Relaxed point defects in In3GeCdN5 (C2221)

Each is one defect in a periodic cell, named by the atoms that it adds and removes. Nearby atoms may have rearranged, and its site needn't be the most stable one. Unless it was free, the lattice is the bulk crystal's, which may come from another functional.

N in place of one Cd atom (Cd7Ge8In24N41, charge +1), loosely relaxed in r2SCAN:
80
Lattice="-9.951 0 0 -4.9755 0 9.9311 -2.4878 11.789 -4.9656" pbc="T T T"
N -6.184 11.732 -4.923
In -9.978 10.549 -3.68
In -5.008 10.628 -3.529
N -8.885 7.126 -2.306
N -10.993 9.294 -2.342
N -6.071 9.287 -2.314
N -3.962 7.115 -2.243
Cd -9.97 3.6 -1.251
In -2.511 5.987 -1.274
In -12.392 10.417 -1.272
Cd -4.955 3.669 -1.245
In -7.447 5.897 -1.242
Ge -4.974 8.198 -1.197
Ge -9.96 8.257 -1.236
In -7.488 10.511 -1.21
N -11.035 7.141 -0.157
N -6.1 7.136 -0.119
N -8.85 9.299 -0.097
N -3.865 9.294 -0.117
N -8.717 0.047 0.027
N -11.253 11.777 0.009
N -6.33 2.487 0.135
N -1.403 2.507 0.164
N -8.518 4.644 0.152
N -3.55 4.728 0.187
Ge -7.446 3.539 1.226
Ge -2.509 3.592 1.249
In -9.993 5.831 1.158
In -4.982 5.925 1.244
In -14.856 10.643 1.174
In -9.943 10.569 1.244
In -9.936 1.311 1.253
In -4.959 1.275 1.26
Cd -12.445 8.178 1.289
Cd -7.472 8.193 1.277
N -11.396 4.7 2.333
N -6.359 4.656 2.308
N -8.535 2.503 2.365
N -3.571 2.492 2.351
N -11.094 0.012 2.523
N -6.156 0.008 2.486
N -6.018 9.416 2.513
N -8.661 11.777 2.527
N -8.897 7 2.572
N -10.951 9.297 2.695
N -13.955 7.119 2.772
In -7.622 5.68 3.646
In -7.465 1.21 3.735
In -2.485 1.262 3.74
Cd -10.009 3.581 3.728
Ge -9.948 8.067 3.66
Ge -14.935 8.418 3.673
In -12.398 10.513 3.746
In -7.347 10.58 3.699
Cd -4.973 3.585 3.754
In -12.469 5.898 3.764
N -8.298 8.838 4.654
N -11.012 7.099 4.814
N -6.37 7.496 4.811
N -13.829 9.348 4.842
N -3.776 0.026 4.948
N -7.642 7.753 5.017
N -11.382 2.503 5.135
N -6.381 2.467 5.13
N -8.578 4.61 5.171
N -13.585 4.736 5.182
In -9.934 1.301 6.209
In -4.967 1.274 6.223
Ge -7.468 3.541 6.231
Ge -12.461 3.602 6.232
In -9.876 5.955 6.241
Cd -12.441 8.183 6.214
In -15.002 5.945 6.276
N -13.526 2.49 7.321
N -8.542 2.477 7.35
N -11.359 4.709 7.255
N -6.423 4.697 7.282
N -11.098 0.015 7.472
In -12.403 1.248 8.688
In -7.444 1.239 8.722

N in place of one Cd atom (Cd7Ge8In24N41, charge +3), loosely relaxed in r2SCAN:
80
Lattice="-9.951 0 0 -4.9755 0 9.9311 -2.4878 11.789 -4.9656" pbc="T T T"
N -6.144 11.683 -4.918
In -9.93 10.672 -3.819
In -4.83 10.495 -3.644
N -11.382 9.071 -2.993
N -8.683 11.755 -2.486
N -6.029 9.278 -2.367
N -8.826 7.062 -2.317
N -3.939 7.1 -2.28
In -12.487 10.408 -1.376
Cd -9.968 3.588 -1.258
Cd -4.946 3.608 -1.252
In -2.548 5.907 -1.284
In -7.432 10.495 -1.284
In -7.396 5.822 -1.229
Ge -4.983 8.168 -1.239
Ge -9.834 8.025 -1.148
N -11.06 7.095 -0.157
N -8.919 9.316 -0.229
N -3.88 9.278 -0.154
N -6.107 7.138 -0.131
N -11.278 11.679 -0.108
N -8.748 0.101 -0.027
N -6.28 11.772 -0.008
N -1.432 2.513 0.137
N -6.33 2.498 0.188
N -8.514 4.634 0.167
N -3.582 4.713 0.198
In -4.929 1.236 1.245
In -9.959 1.348 1.245
Ge -2.53 3.572 1.247
In -9.967 5.773 1.206
Cd -7.458 8.219 1.245
In -14.876 10.605 1.2
In -9.981 10.552 1.192
Ge -7.442 3.571 1.293
In -5.019 5.902 1.255
Cd -12.534 8.137 1.253
N -11.404 4.683 2.331
N -8.549 2.504 2.373
N -3.603 2.489 2.36
N -6.428 4.752 2.388
N -11.123 0.051 2.491
N -8.709 11.725 2.495
N -8.874 7.088 2.59
N -11.034 9.292 2.617
N -6.046 9.363 2.59
N -13.973 7.09 2.786
Ge -10.137 7.995 3.522
In -7.482 1.214 3.718
In -2.504 1.242 3.725
Cd -5.026 3.586 3.742
Ge -14.926 8.361 3.739
In -12.4 10.548 3.732
In -7.378 10.594 3.686
Cd -9.962 3.616 3.751
In -12.513 5.833 3.757
In -7.51 5.965 3.81
N -11.043 7.085 4.801
N -13.808 9.361 4.836
N -6.4 2.439 5.122
N -11.383 2.498 5.098
N -6.28 7.557 5.083
N -13.605 4.707 5.184
N -8.535 4.687 5.152
N -8.078 9.091 5.281
N -6.984 8.599 5.819
In -9.95 1.256 6.137
In -4.987 1.25 6.211
Ge -7.474 3.544 6.207
Ge -12.471 3.569 6.21
In -9.909 5.921 6.246
Cd -12.436 8.211 6.208
In -15.006 5.937 6.268
N -11.357 4.658 7.245
N -8.562 2.44 7.285
N -13.545 2.474 7.302
N -6.417 4.671 7.279
N -11.115 0.018 7.452
In -7.468 1.228 8.702
In -12.388 1.306 8.673

N in place of one Cd atom (Cd7Ge8In24N41, charge -1), loosely relaxed in r2SCAN:
80
Lattice="-9.951 0 0 -4.9755 0 9.9311 -2.4878 11.789 -4.9656" pbc="T T T"
N -6.15 11.692 -4.907
In -4.84 10.439 -3.658
In -9.981 10.544 -3.674
N -13.59 11.77 -2.464
N -8.884 7.129 -2.291
N -10.994 9.29 -2.328
N -6.05 9.284 -2.323
N -3.979 7.09 -2.199
Cd -9.971 3.612 -1.267
In -2.506 5.979 -1.255
In -12.398 10.424 -1.263
Cd -4.959 3.655 -1.246
In -7.452 5.892 -1.247
Ge -4.992 8.196 -1.178
Ge -9.945 8.266 -1.22
In -7.457 10.511 -1.242
N -11.027 7.145 -0.145
N -6.111 7.127 -0.102
N -8.84 9.327 -0.103
N -3.88 9.298 -0.105
N -8.714 0.038 0.02
N -6.322 2.479 0.152
N -1.4 2.511 0.158
N -8.519 4.638 0.155
N -3.555 4.715 0.193
In -4.925 1.236 1.247
Ge -7.447 3.536 1.236
In -9.983 5.832 1.169
In -14.863 10.646 1.191
In -9.939 10.591 1.238
In -9.945 1.293 1.252
Ge -2.504 3.587 1.252
In -4.991 5.908 1.251
Cd -12.452 8.185 1.293
Cd -7.483 8.206 1.27
N -6.367 4.647 2.319
N -11.392 4.7 2.335
N -8.539 2.487 2.36
N -3.567 2.484 2.352
N -6.155 0.007 2.484
N -6.034 9.413 2.52
N -8.649 11.784 2.522
N -8.898 7.018 2.574
N -10.965 9.317 2.667
N -13.956 7.113 2.76
Ge -9.942 8.107 3.644
In -7.46 1.209 3.734
In -2.469 1.225 3.714
Cd -9.993 3.582 3.729
In -7.575 5.746 3.665
Ge -14.972 8.381 3.677
In -7.365 10.573 3.707
Cd -4.959 3.582 3.754
In -12.468 5.903 3.765
In -12.402 10.512 3.763
N -6.441 7.439 4.726
N -8.383 8.919 4.748
N -11.004 7.116 4.794
N -13.857 9.328 4.838
N -8.77 0.001 4.977
N -3.777 0.027 4.951
N -11.393 2.507 5.118
N -6.378 2.472 5.125
N -7.723 7.781 5.142
N -8.567 4.625 5.155
N -13.59 4.755 5.184
In -9.943 1.315 6.205
In -4.964 1.284 6.22
Ge -12.465 3.616 6.224
Ge -7.459 3.557 6.225
In -15.044 6.033 6.23
In -9.861 5.978 6.231
Cd -12.441 8.187 6.219
N -13.517 2.493 7.322
N -8.531 2.482 7.342
N -11.349 4.713 7.251
N -6.412 4.719 7.272
N -11.095 0.018 7.473
In -7.45 1.226 8.727
In -12.397 1.252 8.697

N in place of one Cd atom (Cd7Ge8In24N41, charge -3), loosely relaxed in r2SCAN:
80
Lattice="-9.951 0 0 -4.9755 0 9.9311 -2.4878 11.789 -4.9656" pbc="T T T"
N -6.169 11.685 -4.914
In -4.831 10.383 -3.732
In -10.072 10.47 -3.711
N -13.6 11.725 -2.494
N -8.681 11.74 -2.502
N -8.897 7.08 -2.284
N -3.942 7.102 -2.269
N -6.055 9.268 -2.343
N -10.944 9.285 -2.23
Cd -9.962 3.59 -1.263
In -2.493 5.978 -1.268
In -12.406 10.4 -1.265
In -7.462 10.487 -1.252
Cd -4.953 3.62 -1.223
In -7.478 5.855 -1.25
Ge -9.916 8.222 -1.177
Ge -4.988 8.175 -1.218
N -11.012 7.102 -0.114
N -6.097 7.089 -0.139
N -8.793 9.278 -0.066
N -3.887 9.266 -0.117
N -8.727 0.053 0.002
N -11.252 11.754 0.015
N -6.33 2.475 0.177
N -1.405 2.489 0.163
N -8.529 4.614 0.173
N -3.548 4.71 0.187
In -9.961 5.816 1.226
In -4.998 5.883 1.247
In -9.937 10.545 1.25
In -14.865 10.652 1.156
In -4.947 1.199 1.257
In -9.947 1.279 1.258
Ge -7.446 3.543 1.271
Ge -2.505 3.572 1.251
Cd -12.46 8.148 1.291
Cd -7.447 8.156 1.309
N -3.582 2.473 2.343
N -11.394 4.669 2.344
N -6.389 4.673 2.346
N -8.543 2.474 2.372
N -6.025 9.449 2.489
N -8.877 6.989 2.626
N -10.996 9.266 2.659
N -13.972 7.092 2.755
Ge -14.976 8.389 3.648
In -7.462 1.176 3.727
In -2.456 1.21 3.681
Cd -9.961 3.595 3.742
Ge -9.92 8.105 3.678
In -12.404 10.5 3.746
In -7.377 10.594 3.67
Cd -4.972 3.587 3.757
In -12.478 5.881 3.765
In -7.462 5.858 3.801
N -6.535 7.687 4.645
N -8.633 9.11 4.717
N -11.03 7.095 4.798
N -13.857 9.324 4.815
N -3.779 0.032 4.914
N -11.373 2.475 5.106
N -6.405 2.473 5.112
N -8.574 4.645 5.174
N -13.561 4.707 5.185
N -7.239 8.71 5.254
In -9.933 1.285 6.199
In -4.973 1.283 6.188
Ge -12.455 3.577 6.213
Ge -7.475 3.553 6.237
In -9.922 5.937 6.249
In -15.103 6.029 6.172
Cd -12.478 8.161 6.218
N -13.515 2.464 7.314
N -8.548 2.465 7.344
N -11.351 4.659 7.276
N -6.413 4.663 7.313
N -6.182 0.02 7.445
N -11.104 0.012 7.468
In -12.394 1.247 8.706
In -7.459 1.21 8.724

N in place of one Cd atom (Cd7Ge8In24N41, charge +2, atomic moments summing to 0.7 μB), loosely relaxed in r2SCAN:
80
Lattice="-9.951 0 0 -4.9755 0 9.9311 -2.4878 11.789 -4.9656" pbc="T T T"
N -6.194 11.745 -4.931
In -9.995 10.535 -3.681
In -5.002 10.668 -3.544
N -11.028 9.259 -2.351
N -8.885 7.131 -2.31
N -6.061 9.309 -2.331
N -4.051 6.996 -2.148
Cd -9.952 3.592 -1.254
In -7.465 5.897 -1.256
In -12.379 10.451 -1.274
Cd -4.961 3.642 -1.24
In -2.455 5.916 -1.222
Ge -9.964 8.252 -1.237
Ge -5.005 8.284 -1.165
In -7.498 10.531 -1.217
N -6.058 7.117 -0.166
N -11.034 7.143 -0.143
N -13.808 9.317 -0.12
N -8.847 9.293 -0.108
N -8.718 0.033 0.018
N -11.245 11.783 0.012
N -6.337 2.488 0.136
N -1.399 2.513 0.157
N -8.514 4.659 0.155
N -3.557 4.715 0.188
In -9.93 1.311 1.237
Ge -7.446 3.544 1.224
In -9.981 5.838 1.179
In -4.973 5.918 1.249
In -9.941 10.568 1.244
In -14.855 10.668 1.184
In -4.969 1.277 1.259
Ge -2.502 3.583 1.252
Cd -12.446 8.184 1.293
Cd -7.469 8.194 1.262
N -3.575 2.493 2.348
N -11.395 4.702 2.332
N -6.354 4.661 2.302
N -8.533 2.503 2.356
N -11.09 0.031 2.526
N -6.173 0.003 2.476
N -6.019 9.402 2.492
N -8.661 11.772 2.522
N -8.88 7.017 2.589
N -10.95 9.299 2.697
N -13.951 7.12 2.76
In -7.6 5.69 3.648
In -7.464 1.22 3.732
In -2.486 1.272 3.741
Cd -10.002 3.566 3.711
Ge -9.947 8.075 3.669
Ge -14.94 8.409 3.663
In -12.401 10.513 3.749
In -7.349 10.571 3.687
Cd -4.967 3.588 3.756
In -12.472 5.898 3.756
N -8.292 8.839 4.686
N -11.014 7.105 4.819
N -6.372 7.484 4.827
N -13.841 9.342 4.836
N -3.779 0.03 4.943
N -11.376 2.509 5.133
N -6.376 2.473 5.123
N -7.634 7.774 5.095
N -8.565 4.608 5.161
N -13.58 4.745 5.182
In -9.928 1.307 6.21
In -4.973 1.275 6.223
Ge -7.458 3.54 6.229
Ge -12.467 3.597 6.226
In -9.925 5.884 6.194
Cd -12.448 8.191 6.21
In -15.007 5.966 6.256
N -13.523 2.485 7.317
N -8.536 2.485 7.347
N -11.364 4.698 7.267
N -6.41 4.703 7.272
N -11.092 0.02 7.473
In -12.404 1.246 8.691
In -7.439 1.241 8.715

N in place of one Cd atom (Cd7Ge8In24N41, charge +4, atomic moments summing to 0.7 μB), loosely relaxed in r2SCAN:
80
Lattice="-9.951 0 0 -4.9755 0 9.9311 -2.4878 11.789 -4.9656" pbc="T T T"
N -6.151 11.699 -4.927
In -9.933 10.674 -3.815
In -4.839 10.544 -3.649
N -11.363 9.04 -2.93
N -8.684 11.766 -2.493
N -6.027 9.304 -2.38
N -8.822 7.063 -2.331
N -4.055 6.977 -2.172
In -12.469 10.452 -1.365
Cd -9.95 3.577 -1.26
In -7.448 10.516 -1.283
Cd -4.956 3.583 -1.247
In -7.419 5.825 -1.239
In -2.492 5.84 -1.238
Ge -9.866 8.042 -1.204
Ge -5.026 8.26 -1.196
N -8.926 9.304 -0.25
N -11.064 7.108 -0.169
N -6.074 7.12 -0.163
N -3.871 9.307 -0.157
N -11.265 11.696 -0.093
N -8.756 0.084 -0.029
N -6.278 11.775 -0.011
N -1.426 2.518 0.128
N -6.337 2.497 0.187
N -8.513 4.643 0.166
N -3.594 4.704 0.2
In -4.93 1.247 1.244
In -9.953 1.351 1.234
Ge -2.518 3.569 1.248
In -9.959 5.793 1.2
Cd -12.533 8.143 1.249
Cd -7.469 8.227 1.222
In -9.973 10.544 1.187
In -14.884 10.625 1.218
Ge -7.443 3.575 1.29
In -5.012 5.9 1.27
N -11.396 4.694 2.32
N -8.547 2.505 2.365
N -3.598 2.497 2.355
N -6.426 4.755 2.385
N -11.119 0.069 2.495
N -8.706 11.714 2.495
N -8.865 7.099 2.589
N -11.04 9.294 2.611
N -6.055 9.343 2.583
N -13.967 7.098 2.78
Ge -10.14 7.999 3.512
In -7.48 1.222 3.714
In -2.505 1.254 3.73
Cd -9.958 3.606 3.728
Cd -5.025 3.583 3.739
In -12.515 5.832 3.743
Ge -14.923 8.362 3.739
In -12.401 10.55 3.732
In -7.386 10.574 3.691
In -7.498 5.973 3.805
N -11.044 7.096 4.798
N -13.814 9.366 4.836
N -6.397 2.441 5.12
N -11.372 2.505 5.097
N -8.522 4.689 5.142
N -6.26 7.542 5.104
N -13.593 4.7 5.174
N -8.063 9.07 5.339
N -6.969 8.565 5.864
In -9.947 1.263 6.144
In -4.991 1.246 6.212
Ge -7.469 3.54 6.203
Ge -12.472 3.561 6.203
In -9.96 5.855 6.184
Cd -12.441 8.218 6.203
In -14.985 5.926 6.255
N -8.557 2.448 7.287
N -13.54 2.468 7.298
N -11.362 4.651 7.257
N -6.406 4.67 7.266
N -11.115 0.022 7.456
In -7.459 1.229 8.695
In -12.392 1.299 8.678

N in place of one Ge atom (Cd8Ge7In24N41, charge +1), loosely relaxed in r2SCAN:
80
Lattice="-9.951 0 0 -4.9755 0 9.9311 -2.4878 11.789 -4.9656" pbc="T T T"
In -9.94 10.587 -3.701
In -4.989 10.586 -3.745
N -6.079 9.32 -2.351
N -8.932 7.038 -2.346
N -3.891 7.111 -2.311
N -11.032 9.314 -2.337
Cd -9.976 3.596 -1.261
Cd -4.946 3.618 -1.259
In -2.523 5.802 -1.295
In -7.468 5.885 -1.257
Ge -9.97 8.181 -1.261
Ge -4.981 8.23 -1.249
In -12.435 10.522 -1.234
In -7.485 10.51 -1.217
N -11.052 7.033 -0.224
N -6.055 7.109 -0.185
N -8.874 9.246 -0.139
N -3.905 9.327 -0.139
N -8.745 0.012 -0.002
N -6.361 2.49 0.113
N -1.404 2.504 0.146
N -8.548 4.669 0.15
N -3.567 4.662 0.19
In -9.951 1.284 1.244
In -4.975 1.292 1.243
Ge -7.459 3.565 1.215
In -9.951 5.881 1.242
In -4.976 5.909 1.243
Cd -12.447 8.157 1.209
In -9.949 10.524 1.243
In -14.925 10.612 1.242
Ge -2.49 3.565 1.271
Cd -7.455 8.157 1.275
N -8.547 2.505 2.339
N -11.353 4.669 2.335
N -6.383 4.661 2.297
N -3.589 2.49 2.372
N -11.157 0.01 2.486
N -6.185 0.065 2.542
N -11.027 9.244 2.623
N -6.045 9.328 2.623
N -8.849 7.032 2.709
N -13.846 7.109 2.671
In -2.499 1.229 3.74
Cd -9.926 3.596 3.746
Cd -5.003 3.618 3.744
In -12.434 5.884 3.742
Ge -14.92 8.231 3.734
Ge -9.931 8.179 3.747
In -12.417 10.507 3.703
In -7.466 10.521 3.72
In -7.491 1.314 3.786
In -7.426 5.803 3.782
N -10.971 7.038 4.83
N -6.058 7.112 4.796
N -13.824 9.32 4.839
N -8.871 9.314 4.822
N -8.731 0.01 4.981
N -3.842 0.06 4.994
N -11.345 2.496 5.101
N -13.523 4.655 5.14
N -6.584 2.726 5.313
N -8.341 4.463 5.334
In -9.875 1.366 6.179
In -5.052 1.366 6.237
Ge -12.438 3.559 6.209
N -7.462 3.587 6.206
In -14.995 5.815 6.172
In -9.881 5.815 6.243
Cd -12.439 8.141 6.208
Cd -7.463 8.21 6.208
N -8.343 2.725 7.103
N -6.584 4.465 7.082
N -13.532 2.495 7.315
N -11.354 4.656 7.277
N -6.193 0.011 7.437
N -11.081 0.059 7.423
In -7.436 1.315 8.63
In -12.424 1.229 8.676
N -8.741 0.066 9.873

N in place of one Ge atom (Cd8Ge7In24N41, charge +2, atomic moments summing to 0.7 μB), loosely relaxed in r2SCAN:
80
Lattice="-9.951 0 0 -4.9755 0 9.9311 -2.4878 11.789 -4.9656" pbc="T T T"
In -9.939 10.588 -3.703
In -4.986 10.588 -3.74
N -6.072 9.319 -2.353
N -8.926 7.042 -2.342
N -3.889 7.105 -2.315
N -11.031 9.313 -2.342
Cd -4.956 3.613 -1.251
In -2.542 5.826 -1.258
Ge -9.97 8.187 -1.265
Cd -9.937 3.584 -1.227
In -7.467 5.898 -1.243
Ge -4.979 8.236 -1.247
In -12.436 10.518 -1.244
In -7.481 10.509 -1.221
N -11.048 7.038 -0.225
N -6.05 7.116 -0.185
N -8.873 9.249 -0.143
N -3.899 9.325 -0.141
N -8.748 0.022 0.003
N -11.224 11.786 0.015
N -6.369 2.485 0.122
N -1.406 2.522 0.123
N -8.544 4.674 0.162
N -3.578 4.663 0.188
In -9.95 1.293 1.242
In -4.975 1.287 1.243
Ge -7.45 3.57 1.219
In -9.952 5.894 1.243
In -4.976 5.921 1.242
Cd -12.443 8.168 1.217
In -9.951 10.516 1.245
In -14.928 10.598 1.243
Ge -2.5 3.57 1.265
Cd -7.456 8.167 1.267
N -11.358 4.674 2.322
N -6.371 4.661 2.296
N -8.545 2.523 2.361
N -3.58 2.486 2.363
N -11.151 0.023 2.483
N -6.183 0.062 2.542
N -8.677 11.788 2.472
N -11.029 9.248 2.629
N -6.051 9.324 2.628
N -8.852 7.037 2.71
N -13.851 7.116 2.668
In -2.498 1.229 3.737
Cd -9.962 3.586 3.71
Cd -4.995 3.611 3.738
In -7.408 5.822 3.742
In -12.436 5.896 3.728
Ge -14.923 8.233 3.732
Ge -9.931 8.185 3.75
In -12.421 10.506 3.71
In -7.465 10.518 3.731
In -7.494 1.281 3.783
N -10.976 7.041 4.825
N -6.062 7.102 4.799
N -13.831 9.318 4.838
N -8.87 9.312 4.828
N -3.829 0.06 4.989
N -11.329 2.512 5.109
N -13.514 4.657 5.129
N -6.572 2.701 5.298
N -8.296 4.462 5.382
In -9.88 1.337 6.182
In -5.046 1.336 6.236
N -7.462 3.514 6.207
Ge -12.437 3.573 6.208
In -14.951 5.84 6.152
Cd -12.438 8.158 6.208
Cd -7.461 8.22 6.208
In -9.928 5.841 6.263
N -6.629 4.463 7.035
N -8.357 2.701 7.119
N -13.545 2.51 7.306
N -11.364 4.659 7.288
N -11.096 0.057 7.427
In -7.436 1.283 8.632
In -12.426 1.228 8.679
N -8.743 0.062 9.876

N in place of one In atom (Cd8Ge8In23N41, charge +2), loosely relaxed in r2SCAN:
80
Lattice="-9.951 0 0 -4.9755 0 9.9311 -2.4878 11.789 -4.9656" pbc="T T T"
In -5.195 10.414 -3.879
In -9.775 10.436 -3.565
N -13.371 11.762 -2.798
N -8.87 7.114 -2.302
N -3.906 7.122 -2.307
N -11.035 9.267 -2.333
N -6.074 9.33 -2.322
Cd -4.911 3.672 -1.236
In -7.458 5.878 -1.226
In -2.479 5.881 -1.239
Ge -9.925 8.193 -1.203
Ge -4.981 8.217 -1.249
In -7.455 10.531 -1.193
Cd -9.998 3.529 -1.1
In -12.324 10.363 -1.076
N -11.037 7.128 -0.158
N -6.056 7.144 -0.172
N -8.867 9.327 -0.123
N -3.93 9.342 -0.14
N -1.422 2.438 0.186
N -6.352 2.512 0.158
N -8.526 4.694 0.174
N -3.571 4.725 0.198
N -9.232 0.024 0.473
In -4.975 1.29 1.239
Ge -2.454 3.549 1.192
In -9.96 5.872 1.238
In -4.979 5.921 1.244
Cd -7.465 8.158 1.229
In -14.944 10.609 1.24
In -9.956 10.594 1.242
N -10.059 0.079 1.311
Ge -7.506 3.56 1.283
Cd -12.451 8.156 1.263
N -8.524 2.465 2.311
N -3.606 2.516 2.324
N -11.394 4.691 2.299
N -6.391 4.723 2.291
N -6.143 0.016 2.506
N -8.882 7.121 2.644
N -11.044 9.327 2.611
N -6.052 9.361 2.644
N -13.868 7.156 2.666
Cd -9.913 3.555 3.589
In -7.612 10.383 3.581
In -7.489 1.288 3.679
Cd -5.04 3.659 3.718
In -12.455 5.883 3.699
In -7.477 5.883 3.728
Ge -14.948 8.228 3.741
Ge -9.99 8.189 3.692
In -12.468 10.53 3.672
In -2.638 1.457 3.822
N -11.051 7.118 4.792
N -6.059 7.125 4.802
N -8.888 9.269 4.827
N -13.86 9.351 4.813
N -8.759 0.023 4.951
N -3.762 0.049 4.962
N -11.333 2.546 5.101
N -6.387 2.492 5.109
N -13.533 4.702 5.124
N -8.548 4.672 5.132
In -9.923 1.336 6.17
In -5.002 1.333 6.221
Ge -12.443 3.637 6.192
Ge -7.465 3.579 6.214
In -14.946 5.882 6.232
In -9.942 5.889 6.187
Cd -12.459 8.126 6.207
Cd -7.473 8.145 6.211
N -8.553 2.487 7.307
N -13.554 2.554 7.291
N -11.355 4.693 7.279
N -6.377 4.662 7.297
N -11.164 0.042 7.423
N -6.178 0.036 7.455
In -12.235 1.501 8.528
In -7.443 1.296 8.739
N -8.796 0.01 9.897

N in place of one In atom (Cd8Ge8In23N41, charge -2), loosely relaxed in r2SCAN:
80
Lattice="-9.951 0 0 -4.9755 0 9.9311 -2.4878 11.789 -4.9656" pbc="T T T"
N -11.627 11.731 -4.557
In -4.992 10.505 -3.814
In -9.951 10.504 -3.63
N -13.257 11.731 -2.894
N -8.683 11.78 -2.475
N -6.047 9.349 -2.357
N -8.854 7.1 -2.298
N -3.917 7.115 -2.309
N -11.027 9.226 -2.312
Ge -4.978 8.244 -1.257
Cd -4.975 3.584 -1.232
In -7.446 5.871 -1.227
In -2.501 5.87 -1.241
Ge -9.926 8.181 -1.205
In -12.382 10.467 -1.244
In -7.455 10.536 -1.229
Cd -9.967 3.542 -1.138
N -11.03 7.094 -0.157
N -6.073 7.176 -0.179
N -3.906 9.363 -0.165
N -8.868 9.321 -0.128
N -1.521 2.565 0.062
N -6.384 2.484 0.162
N -8.507 4.689 0.194
N -3.63 4.739 0.183
N -9.955 0.618 1.245
In -4.985 1.262 1.244
Ge -2.516 3.575 1.185
In -9.962 5.853 1.245
In -4.987 5.974 1.244
Cd -12.445 8.203 1.224
In -14.936 10.625 1.245
In -9.964 10.595 1.245
Ge -7.456 3.574 1.303
Cd -7.479 8.202 1.264
N -3.588 2.485 2.328
N -11.417 4.689 2.295
N -6.344 4.739 2.304
N -8.451 2.565 2.428
N -8.893 7.094 2.645
N -11.057 9.321 2.618
N -13.85 7.176 2.665
N -6.066 9.362 2.651
In -2.382 1.259 3.594
Cd -9.955 3.545 3.627
In -7.49 1.265 3.721
Cd -4.998 3.587 3.72
In -12.477 5.874 3.716
In -7.47 5.873 3.727
Ge -14.944 8.244 3.744
Ge -9.998 8.181 3.694
In -12.468 10.539 3.718
In -7.54 10.468 3.731
N -11.067 7.099 4.789
N -6.053 7.116 4.798
N -8.895 9.226 4.799
N -13.873 9.348 4.844
N -3.713 0.051 4.891
N -8.797 0.011 4.966
N -11.236 11.781 4.963
N -11.367 2.494 5.081
N -6.369 2.477 5.139
N -13.533 4.668 5.148
N -8.553 4.679 5.136
In -10.005 1.29 6.226
In -4.941 1.287 6.194
Ge -12.449 3.563 6.212
Ge -7.472 3.573 6.209
In -14.935 5.885 6.225
In -9.96 5.883 6.194
Cd -12.448 8.186 6.21
Cd -7.474 8.156 6.209
N -13.531 2.491 7.34
N -8.576 2.479 7.28
N -11.362 4.668 7.272
N -6.39 4.678 7.282
N -6.151 0.008 7.452
N -11.234 0.052 7.528
In -7.455 1.266 8.697
In -12.565 1.257 8.826

N in place of one In atom (Cd8Ge8In23N41, charge +3, atomic moments summing to 0.7 μB), loosely relaxed in r2SCAN:
80
Lattice="-9.951 0 0 -4.9755 0 9.9311 -2.4878 11.789 -4.9656" pbc="T T T"
In -5.041 10.514 -3.803
In -10.019 10.573 -3.648
N -6.041 9.325 -2.36
N -8.875 7.111 -2.311
N -3.887 7.088 -2.29
N -11.063 9.276 -2.342
Ge -4.949 8.235 -1.257
In -7.466 10.5 -1.256
In -12.408 10.558 -1.324
Cd -9.935 3.517 -1.163
Cd -4.971 3.593 -1.24
In -7.454 5.901 -1.244
In -2.463 5.864 -1.23
Ge -9.953 8.205 -1.236
N -11.036 7.116 -0.159
N -6.019 7.129 -0.17
N -8.864 9.303 -0.151
N -3.886 9.411 -0.213
N -6.407 2.473 0.147
N -3.476 4.556 0.178
N -8.552 4.674 0.166
N -9.307 0.29 0.339
N -1.069 1.928 0.39
N -10.395 0.858 0.951
In -5.006 1.27 1.234
Ge -7.429 3.621 1.225
In -9.953 5.904 1.244
In -4.914 5.906 1.224
Cd -12.454 8.239 1.202
Cd -7.454 8.182 1.24
In -9.989 10.53 1.205
In -14.937 10.589 1.234
Ge -2.497 3.521 1.385
N -10.943 0.227 2.065
N -11.344 4.65 2.331
N -6.352 4.719 2.283
N -3.614 2.449 2.374
N -8.639 11.757 2.417
N -6.204 -0.001 2.474
N -8.412 2.653 2.505
N -13.842 7.163 2.647
N -11.065 9.33 2.637
N -8.882 7.116 2.656
N -6.068 9.358 2.655
In -2.453 1.269 3.691
Cd -5.012 3.638 3.749
In -12.454 5.914 3.734
In -7.465 5.891 3.726
Ge -14.95 8.231 3.745
Ge -9.981 8.21 3.711
In -12.495 10.519 3.722
In -7.544 10.473 3.694
In -7.463 1.204 3.759
Cd -9.956 3.612 3.769
N -11.045 7.123 4.808
N -6.044 7.091 4.803
N -8.877 9.281 4.826
N -3.733 0.013 4.889
N -13.926 9.383 4.854
N -8.812 0.015 4.966
N -11.351 2.475 5.109
N -6.376 2.468 5.109
N -13.512 4.675 5.133
N -8.512 4.672 5.172
In -4.949 1.272 6.16
Ge -7.444 3.54 6.232
Ge -12.443 3.57 6.207
In -14.932 5.865 6.236
In -9.953 5.897 6.215
Cd -7.473 8.142 6.205
Cd -12.479 8.198 6.2
In -9.984 1.283 6.254
N -13.555 2.491 7.29
N -8.525 2.456 7.348
N -6.351 4.596 7.346
N -11.359 4.662 7.284
N -11.244 0.043 7.518
In -7.457 1.122 8.622
In -12.525 1.32 8.72
N -8.761 0.02 9.917
